Relaxed structures from a DFT study of randomly placed H atoms on N sites in TaN (P-6m2); 2.9 per 100 lattice sites, or 6% of the N sites

They can include metastable forms, forms that only their symmetry keeps from distorting, and reference structures, such as a clean host or a free molecule. Many lattices were held, and may come from another functional. Learned potentials proposed many of the starting structures, and made any amorphous part.

A periodic cell (6 H, 96 N and 102 Ta atoms), relaxed in PBEsol with the lattice free:
204
Lattice="8.7784 -0.0039 -8.6197 5.8509 10.1398 5.7497 7.306 -7.5904 8.6067" pbc="T T T"
Ta 8.77 -0.01 -5.751
Ta 10.227 2.522 -5.731
N 8.767 -1.69 -4.315
N 11.693 -1.687 -4.319
N 7.306 0.827 -4.312
N 10.231 0.828 -4.312
N 8.771 3.386 -4.293
N 11.702 3.39 -4.31
Ta 10.243 -2.522 -2.861
Ta 13.127 -2.54 -2.871
Ta 5.846 -0.014 -2.877
Ta 8.769 0.007 -2.873
Ta 11.704 0.001 -2.873
Ta 7.291 2.516 -2.885
Ta 10.244 2.525 -2.875
Ta 13.158 2.541 -2.877
Ta 11.69 5.062 -2.871
Ta 13.149 7.601 -2.871
N 13.167 -4.223 -1.457
H 10.611 -3.835 -1.42
H 14.829 -1.765 -1.42
N 5.85 -1.699 -1.437
N 8.781 -1.687 -1.432
N 11.697 -1.653 -1.443
N 4.384 0.827 -1.449
N 7.305 0.832 -1.442
N 10.239 0.842 -1.438
N 13.155 0.851 -1.442
N 5.856 3.369 -1.449
N 11.703 3.38 -1.438
N 14.618 3.382 -1.44
H 8.878 3.484 -1.437
N 10.24 5.925 -1.432
N 13.156 5.908 -1.43
N 11.689 8.454 -1.431
N 14.623 8.456 -1.432
Ta 11.612 -5.041 -0.066
Ta 16.073 -7.571 -0.003
Ta 14.638 -5.044 -0.026
Ta 16.121 -2.553 -0.003
Ta 7.321 -2.545 -0.002
Ta 10.251 -2.501 0.011
Ta 13.159 -2.537 -0.004
Ta 2.913 -0.003 -0.003
Ta 5.846 -0.013 -0.004
Ta 8.767 0.01 -0.002
Ta 11.707 0.007 -0.002
Ta 14.618 0.008 0.001
Ta 4.403 2.513 -0.018
Ta 7.293 2.516 0.003
Ta 10.237 2.529 -0.006
Ta 13.157 2.541 -0.004
Ta 16.084 2.533 -0.008
Ta 5.848 5.049 -0.004
Ta 8.771 5.086 0
Ta 11.69 5.067 0.002
Ta 14.623 5.071 0.004
Ta 10.239 7.605 0.003
Ta 13.16 7.607 -0.001
Ta 16.083 7.603 0.003
N 14.607 -6.726 1.427
N 10.201 -4.22 1.429
N 16.107 -4.227 1.43
H 13.661 -4.018 1.387
N 2.922 -1.687 1.441
N 5.845 -1.69 1.429
N 8.757 -1.682 1.445
N 11.69 -1.651 1.442
N 14.634 -1.675 1.434
N 17.554 -1.67 1.444
N 4.388 0.837 1.432
N 7.303 0.836 1.44
N 10.234 0.844 1.438
N 1.461 0.851 1.445
N 13.153 0.855 1.438
N 16.09 0.852 1.434
H 2.885 3.444 1.443
N 5.838 3.373 1.441
N 8.764 3.376 1.437
N 11.697 3.384 1.436
N 14.618 3.372 1.425
N 17.545 3.371 1.425
N 7.301 5.904 1.437
N 10.241 5.917 1.443
N 13.153 5.916 1.43
N 16.086 5.91 1.439
N 8.779 8.443 1.434
N 11.701 8.444 1.439
Ta 11.659 -5.074 2.836
Ta 13.147 -2.51 2.847
Ta 13.148 -7.581 2.858
Ta 8.76 -5.068 2.862
Ta 14.635 -5.059 2.859
Ta 4.381 -2.531 2.871
Ta 7.3 -2.53 2.873
Ta 10.232 -2.536 2.866
Ta 16.085 -2.532 2.868
Ta 19 -2.498 2.876
Ta 2.92 0.01 2.869
Ta 5.842 -0.005 2.872
Ta 8.767 0.001 2.87
Ta 11.686 0.009 2.871
Ta 14.617 0.002 2.864
Ta 17.54 0.014 2.868
Ta 4.385 2.529 2.868
Ta 7.306 2.537 2.868
Ta 10.226 2.537 2.868
Ta 13.153 2.533 2.871
Ta 16.079 2.541 2.866
Ta 19.018 2.527 2.863
Ta 14.609 5.046 2.877
Ta 17.56 5.048 2.87
Ta 5.832 5.072 2.876
Ta 8.768 5.063 2.87
Ta 11.697 5.07 2.875
Ta 7.325 7.586 2.871
Ta 10.239 7.6 2.875
Ta 13.176 7.592 2.876
Ta 8.764 10.123 2.872
N 11.688 -6.76 4.297
N 7.303 -4.23 4.298
N 10.226 -4.218 4.3
N 13.139 -4.214 4.276
N 5.838 -1.688 4.306
N 8.775 -1.682 4.3
N 11.687 -1.682 4.305
N 14.614 -1.679 4.296
N 17.54 -1.667 4.305
N 10.227 0.848 4.305
N 13.153 0.847 4.306
N 16.079 0.848 4.301
N 4.383 0.85 4.308
N 7.306 0.852 4.301
N 19 0.856 4.308
N 5.848 3.386 4.314
N 8.767 3.383 4.308
N 11.687 3.379 4.306
N 14.607 3.367 4.307
N 17.553 3.357 4.28
N 20.47 3.388 4.291
N 4.384 5.918 4.324
N 7.312 5.908 4.307
N 10.234 5.912 4.308
N 13.162 5.909 4.311
H 5.843 8.399 4.31
N 8.778 8.443 4.311
Ta 5.839 -5.053 5.733
Ta 8.775 -5.066 5.734
Ta 11.692 -5.063 5.723
Ta 7.319 -2.539 5.742
Ta 10.233 -2.528 5.739
Ta 13.166 -2.538 5.724
Ta 16.081 -2.499 5.743
Ta 5.836 0.016 5.741
Ta 8.757 -0.001 5.741
Ta 11.69 0.002 5.739
Ta 14.613 0.006 5.738
Ta 17.541 0.018 5.74
Ta 7.303 2.538 5.744
Ta 10.227 2.535 5.741
Ta 13.148 2.529 5.741
Ta 16.075 2.545 5.737
Ta 19.006 2.558 5.735
Ta 8.766 5.069 5.745
Ta 11.689 5.07 5.744
Ta 7.32 7.601 5.745
Ta 10.233 7.605 5.746
Ta 14.585 5.044 5.755
Ta 5.846 5.086 5.75
N 8.766 -6.749 7.164
N 7.316 -4.226 7.162
N 10.238 -4.224 7.161
N 8.774 -1.682 7.169
N 11.699 -1.685 7.167
N 14.611 -1.673 7.175
N 7.301 0.848 7.181
N 10.226 0.846 7.176
N 13.154 0.845 7.176
N 16.075 0.854 7.174
N 8.763 3.382 7.177
N 11.688 3.381 7.179
N 14.602 3.369 7.185
N 17.526 3.385 7.17
N 7.305 5.912 7.187
N 10.226 5.918 7.181
N 13.141 5.921 7.193
Ta 8.774 -5.071 8.603
Ta 10.238 -2.513 8.612
Ta 8.757 0.003 8.615
Ta 11.694 0.009 8.613
Ta 14.61 0.007 8.611
Ta 10.227 2.538 8.61
Ta 13.149 2.535 8.617
Ta 16.078 2.538 8.607
Ta 8.763 5.074 8.62
Ta 11.689 5.073 8.613
N 11.687 -1.681 10.038
N 13.151 0.847 10.045
N 10.221 0.855 10.04
N 11.686 3.39 10.043
N 14.617 3.387 10.046
N 10.239 5.919 10.04
Ta 11.677 0.002 11.479
Ta 13.153 2.553 11.49

A periodic cell (6 H, 96 N and 102 Ta atoms), relaxed in PBEsol with the lattice free:
204
Lattice="5.8521 -10.1334 2.8771 5.843 0 -11.4898 10.2291 7.5911 5.7468" pbc="T T T"
N 7.3 0.849 -10.053
Ta 10.23 -7.602 -8.612
Ta 8.764 -5.059 -8.616
Ta 7.289 -2.546 -8.618
Ta 10.241 -2.548 -8.614
Ta 5.85 -0.007 -8.615
Ta 8.762 0.011 -8.62
Ta 10.228 2.527 -8.62
N 8.775 -6.753 -7.182
N 11.696 -6.759 -7.179
N 7.305 -4.233 -7.182
N 10.23 -4.239 -7.174
N 13.157 -4.23 -7.177
N 5.838 -1.686 -7.177
N 8.763 -1.694 -7.181
N 11.697 -1.701 -7.179
N 7.299 0.844 -7.175
N 10.23 0.846 -7.185
N 13.145 0.833 -7.18
N 11.682 3.368 -7.18
Ta 10.227 -2.545 -5.751
Ta 10.237 -7.604 -5.742
Ta 13.155 -7.602 -5.741
Ta 8.76 -5.076 -5.743
Ta 11.692 -5.072 -5.742
Ta 14.613 -5.07 -5.74
Ta 7.306 -2.54 -5.749
Ta 13.153 -2.533 -5.741
Ta 16.084 -2.547 -5.739
Ta 2.919 0 -5.742
Ta 5.843 -0.001 -5.743
Ta 8.769 -0.007 -5.749
Ta 11.675 -0.028 -5.733
Ta 14.612 -0.021 -5.741
Ta 7.305 2.529 -5.747
Ta 10.234 2.522 -5.747
Ta 13.144 2.542 -5.737
Ta 16.059 2.516 -5.739
Ta 14.607 5.064 -5.742
N 10.236 -9.292 -4.304
N 8.786 -6.77 -4.309
N 11.695 -6.762 -4.309
N 14.618 -6.761 -4.303
N 7.31 -4.222 -4.318
N 10.238 -4.224 -4.317
N 13.154 -4.228 -4.305
N 16.07 -4.225 -4.298
N 19.002 -4.227 -4.3
N 5.841 -1.687 -4.315
N 8.766 -1.695 -4.322
N 11.678 -1.722 -4.32
N 14.615 -1.7 -4.302
N 17.531 -1.691 -4.296
N 4.384 0.844 -4.303
N 7.304 0.84 -4.317
N 10.223 0.839 -4.32
N 16.062 0.835 -4.303
N 18.991 0.835 -4.3
H 13.15 1.05 -4.293
N 8.764 3.379 -4.318
N 11.689 3.394 -4.314
N 14.608 3.381 -4.303
N 17.52 3.36 -4.303
N 13.15 5.908 -4.305
N 16.062 5.899 -4.306
Ta 7.343 -7.602 -2.855
Ta 10.244 -7.606 -2.868
Ta 5.848 -5.077 -2.88
Ta 8.788 -5.092 -2.879
Ta 11.697 -5.071 -2.869
Ta 14.616 -5.074 -2.868
Ta 17.539 -5.067 -2.869
Ta 4.386 -2.541 -2.87
Ta 7.302 -2.536 -2.884
Ta 10.222 -2.542 -2.872
Ta 13.151 -2.536 -2.871
Ta 16.074 -2.542 -2.867
Ta 19 -2.539 -2.868
Ta 2.921 -0.003 -2.867
Ta 5.849 -0.004 -2.874
Ta 8.772 -0.013 -2.885
Ta 11.696 -0.007 -2.879
Ta 14.618 -0.018 -2.855
Ta 17.533 -0.005 -2.862
Ta 7.322 2.52 -2.875
Ta 16.056 2.513 -2.863
Ta 10.238 2.551 -2.883
Ta 13.132 2.556 -2.861
Ta 11.685 5.071 -2.871
Ta 14.608 5.063 -2.869
N 5.842 -6.76 -1.422
N 8.792 -6.762 -1.426
N 11.701 -6.761 -1.431
H 7.495 -4.313 -1.448
N 4.366 -4.232 -1.433
N 10.241 -4.236 -1.432
N 13.156 -4.23 -1.432
N 16.08 -4.228 -1.433
N 2.924 -1.692 -1.439
N 5.852 -1.691 -1.447
N 8.763 -1.699 -1.437
N 11.699 -1.719 -1.422
N 14.616 -1.709 -1.433
N 17.541 -1.702 -1.436
N 20.464 -1.7 -1.431
N 4.396 0.841 -1.443
N 7.316 0.836 -1.44
N 13.143 0.835 -1.435
N 16.078 0.842 -1.422
H 10.176 1.032 -1.434
N 8.774 3.376 -1.441
N 11.678 3.389 -1.428
N 14.607 3.38 -1.424
N 13.145 5.911 -1.431
Ta 7.312 -7.595 0.006
Ta 10.241 -7.607 0.004
Ta 5.822 -5.073 -0.007
Ta 8.788 -5.083 0.006
Ta 11.702 -5.073 0.007
Ta 14.615 -5.068 0.007
Ta 4.406 -2.551 -0.002
Ta 7.301 -2.529 0.008
Ta 10.22 -2.54 0
Ta 13.156 -2.548 0.007
Ta 16.081 -2.525 0.005
Ta 19.002 -2.54 0.007
Ta 0.01 -0.005 0.004
Ta 2.922 0.011 -0.002
Ta 5.838 -0.009 -0.002
Ta 8.764 -0.013 0.007
Ta 11.703 -0.032 -0.001
Ta 14.59 -0.009 -0.003
Ta 17.554 -0.012 0.01
Ta 4.39 2.527 -0.001
Ta 7.32 2.531 0
Ta 10.231 2.544 0.01
Ta 13.145 2.517 0.006
Ta 16.063 2.548 0.014
Ta 8.78 5.056 0.002
Ta 11.689 5.068 0.003
Ta 14.606 5.063 0.002
N 7.305 -9.286 1.435
N 5.851 -6.759 1.447
N 8.776 -6.768 1.443
N 11.706 -6.77 1.438
N 4.38 -4.229 1.441
N 7.307 -4.23 1.442
N 10.236 -4.224 1.441
N 13.16 -4.225 1.44
N 16.083 -4.216 1.436
H 2.919 -1.665 1.438
N 5.847 -1.688 1.443
N 11.688 -1.7 1.437
N 14.622 -1.68 1.437
N 17.546 -1.698 1.447
N 4.386 0.847 1.433
N 7.3 0.841 1.443
N 10.232 0.834 1.444
N 13.151 0.837 1.448
N 5.841 3.364 1.435
N 8.765 3.372 1.447
N 11.696 3.376 1.447
N 14.597 3.388 1.427
N 10.233 5.904 1.441
N 13.15 5.903 1.439
N 8.771 -1.698 1.451
H 16.28 0.759 1.47
Ta 7.311 -7.604 2.879
Ta 5.851 -5.074 2.873
Ta 8.77 -5.07 2.875
Ta 11.683 -5.081 2.878
Ta 7.313 -2.543 2.872
Ta 10.243 -2.547 2.88
Ta 13.156 -2.517 2.874
Ta 16.07 -2.529 2.88
Ta 5.84 -0.009 2.877
Ta 8.765 -0.005 2.876
Ta 11.683 -0.003 2.875
Ta 14.604 -0.005 2.891
Ta 7.305 2.533 2.88
Ta 10.229 2.521 2.873
Ta 13.157 2.521 2.878
Ta 8.785 5.049 2.879
Ta 11.695 5.06 2.88
N 8.774 -6.759 4.311
N 10.227 -4.231 4.314
H 13.117 -4.227 4.307
N 8.773 -1.7 4.305
N 11.69 -1.687 4.313
N 14.612 -1.694 4.325
N 17.54 -1.707 4.33
N 10.233 0.835 4.311
N 13.143 0.837 4.322
N 8.775 3.366 4.311
N 11.688 3.359 4.308
N 10.229 5.905 4.315
Ta 11.683 -5.08 5.749
Ta 11.679 5.051 5.75
Ta 13.155 -2.523 5.751
Ta 16.067 -2.549 5.753
Ta 11.687 -0.006 5.752
Ta 14.618 -0.007 5.752
Ta 13.142 2.535 5.751
N 14.623 -1.694 7.194

A periodic cell (6 H, 96 N and 102 Ta atoms), relaxed in PBEsol with the lattice free:
204
Lattice="-7.3048 7.5991 5.751 -10.2329 -7.5977 -2.8852 1.4672 -7.5871 11.4942" pbc="T T T"
N -8.758 -6.773 -1.44
Ta -10.209 -7.67 0.042
Ta -11.711 -5.057 0.005
Ta -8.775 -5.085 0.001
Ta -5.853 -5.06 0.005
Ta -7.311 -2.536 -0.008
Ta -4.387 -2.545 -0.01
N -11.681 -6.768 1.431
N -5.845 -6.754 1.445
N -13.163 -4.197 1.419
N -10.225 -4.22 1.431
N -7.313 -4.219 1.433
N -4.382 -4.219 1.438
N -14.616 -1.693 1.42
N -11.692 -1.688 1.414
N -8.763 -1.685 1.422
N -5.85 -1.696 1.426
N -2.946 -1.715 1.406
N -4.386 0.844 1.424
N -8.75 -6.738 1.467
H -1.742 1.11 1.463
Ta -1.491 -2.549 2.835
Ta -8.755 -10.112 2.872
Ta -7.303 -7.594 2.877
Ta -10.212 -7.547 2.883
Ta -11.712 -5.079 2.856
Ta -8.765 -5.054 2.877
Ta -5.842 -5.064 2.871
Ta -13.138 -2.525 2.863
Ta -10.223 -2.522 2.859
Ta -7.312 -2.538 2.869
Ta -4.388 -2.527 2.866
Ta -17.517 -0.022 2.886
Ta -14.614 -0.014 2.86
Ta -11.68 -0.008 2.858
Ta -8.762 0.003 2.869
Ta -5.84 -0.005 2.861
Ta -2.888 -0.008 2.859
Ta -7.296 2.527 2.866
Ta -4.377 2.555 2.863
H -0.175 -1.787 4.229
N -8.772 -11.807 4.315
N -10.222 -9.269 4.308
N -7.298 -9.276 4.315
N -11.684 -6.737 4.318
N -8.75 -6.739 4.326
N -5.839 -6.748 4.314
N -13.135 -4.21 4.298
H -10.219 -4.232 4.321
N -7.299 -4.217 4.311
N -4.383 -4.221 4.305
N -1.459 -4.218 4.297
N -14.595 -1.692 4.299
N -11.679 -1.688 4.305
N -8.763 -1.683 4.305
N -5.841 -1.691 4.306
N -2.917 -1.711 4.308
N -10.226 0.84 4.303
N -7.306 0.837 4.303
H -13.124 0.877 4.313
H -4.49 1.068 4.278
N -11.693 3.373 4.307
N -8.767 3.369 4.302
N -5.845 3.387 4.309
Ta -8.768 -10.121 5.742
Ta -5.841 -10.124 5.745
Ta -13.14 -7.594 5.728
Ta -10.222 -7.581 5.747
Ta -7.298 -7.592 5.75
Ta -4.378 -7.591 5.745
Ta -14.608 -5.059 5.733
Ta -5.837 -5.058 5.745
Ta -2.916 -5.061 5.742
Ta -16.049 -2.545 5.72
Ta -13.132 -2.527 5.746
Ta -10.22 -2.523 5.75
Ta -7.31 -2.535 5.744
Ta -4.381 -2.526 5.738
Ta -1.458 -2.529 5.734
Ta -11.688 -0.005 5.749
Ta -8.764 0.004 5.741
Ta -5.841 -0.005 5.742
Ta -2.891 -0.027 5.734
Ta -10.237 2.523 5.741
Ta -7.297 2.524 5.733
Ta -4.38 2.548 5.742
Ta -8.765 5.062 5.738
Ta -5.844 5.06 5.745
Ta -11.705 -5.071 5.754
Ta -8.757 -5.062 5.761
Ta -14.624 -0.017 5.762
N -8.76 -11.81 7.174
N -10.225 -9.279 7.179
N -7.303 -9.281 7.183
N -4.379 -9.278 7.18
N -11.686 -6.754 7.188
N -8.762 -6.754 7.191
N -5.838 -6.746 7.184
N -2.916 -6.746 7.179
N -13.156 -4.211 7.194
N -10.227 -4.217 7.195
N -7.294 -4.212 7.189
N -4.377 -4.213 7.18
N -1.453 -4.218 7.184
N -14.605 -1.693 7.194
N -11.689 -1.686 7.196
N -8.76 -1.679 7.189
N -5.847 -1.689 7.176
N -2.911 -1.69 7.181
N -10.221 0.847 7.188
N -7.31 0.844 7.175
N -4.372 0.842 7.171
N -8.765 3.357 7.164
N -5.839 3.374 7.166
N -7.296 5.886 7.173
Ta -7.303 -12.671 8.619
Ta -10.233 -12.646 8.613
Ta -11.688 -10.12 8.609
Ta -8.763 -10.127 8.616
Ta -5.843 -10.125 8.617
Ta -13.138 -7.588 8.616
Ta -10.222 -7.592 8.618
Ta -7.3 -7.592 8.62
Ta -4.378 -7.589 8.618
Ta -1.453 -7.588 8.622
Ta -11.692 -5.062 8.619
Ta -8.765 -5.056 8.619
Ta -5.837 -5.056 8.619
Ta -2.918 -5.055 8.615
Ta 0.004 -5.06 8.628
Ta -14.61 -5.037 8.626
Ta -13.145 -2.525 8.624
Ta -10.224 -2.529 8.621
Ta -7.3 -2.527 8.622
Ta -4.377 -2.516 8.619
Ta -1.452 -2.525 8.618
Ta -11.687 0.006 8.621
Ta -8.764 0.007 8.621
Ta -5.851 0.002 8.607
Ta -10.223 2.53 8.619
Ta -7.293 2.541 8.618
N -13.148 -9.279 10.05
N -2.921 -6.741 10.048
N -8.768 -11.821 10.052
N -5.846 -11.816 10.057
N -10.222 -9.277 10.051
N -7.303 -9.282 10.052
N -4.381 -9.278 10.051
N 0.008 -6.753 10.063
N -14.612 -6.743 10.057
N -11.681 -6.743 10.055
N -8.761 -6.745 10.051
N -5.838 -6.745 10.054
N -13.141 -4.207 10.065
N -10.225 -4.213 10.059
N -7.3 -4.211 10.054
N -4.377 -4.208 10.055
N -1.462 -4.207 10.055
N -11.681 -1.679 10.056
N -8.763 -1.68 10.056
N -5.843 -1.677 10.052
N -2.911 -1.679 10.054
N -10.222 0.85 10.059
H -4.375 0.83 10.063
N -7.303 0.854 10.054
N -5.835 3.392 10.057
Ta -11.69 -10.113 11.478
Ta -8.761 -10.13 11.487
Ta -13.149 -7.583 11.486
Ta -10.224 -7.587 11.488
Ta -7.299 -7.588 11.487
Ta -4.375 -7.588 11.491
Ta -1.467 -7.609 11.495
Ta -14.612 -5.057 11.49
Ta -11.684 -5.057 11.495
Ta -8.759 -5.055 11.489
Ta -5.839 -5.054 11.488
Ta -2.914 -5.059 11.49
Ta -10.223 -2.524 11.493
Ta -7.3 -2.524 11.492
Ta -4.38 -2.51 11.49
Ta -8.762 0.01 11.493
Ta -5.852 0.011 11.497
Ta -7.292 2.549 11.494
N -14.611 -6.744 12.92
N -11.684 -6.746 12.915
N -8.754 -6.74 12.919
N -5.842 -6.741 12.923
N -13.155 -4.21 12.926
N -10.219 -4.209 12.923
N -7.3 -4.213 12.926
N -4.384 -4.203 12.916
N -1.453 -4.196 12.926
N -8.761 -1.678 12.932
N -5.841 -1.68 12.936
N -7.306 0.86 12.936
Ta -8.769 -5.06 14.363
Ta -11.687 -5.048 14.36
Ta -10.222 -2.524 14.366
Ta -7.301 -2.527 14.364
Ta -4.382 -2.522 14.367
Ta -5.84 0.013 14.374
N -8.764 -1.689 15.799
N -5.838 -1.683 15.799
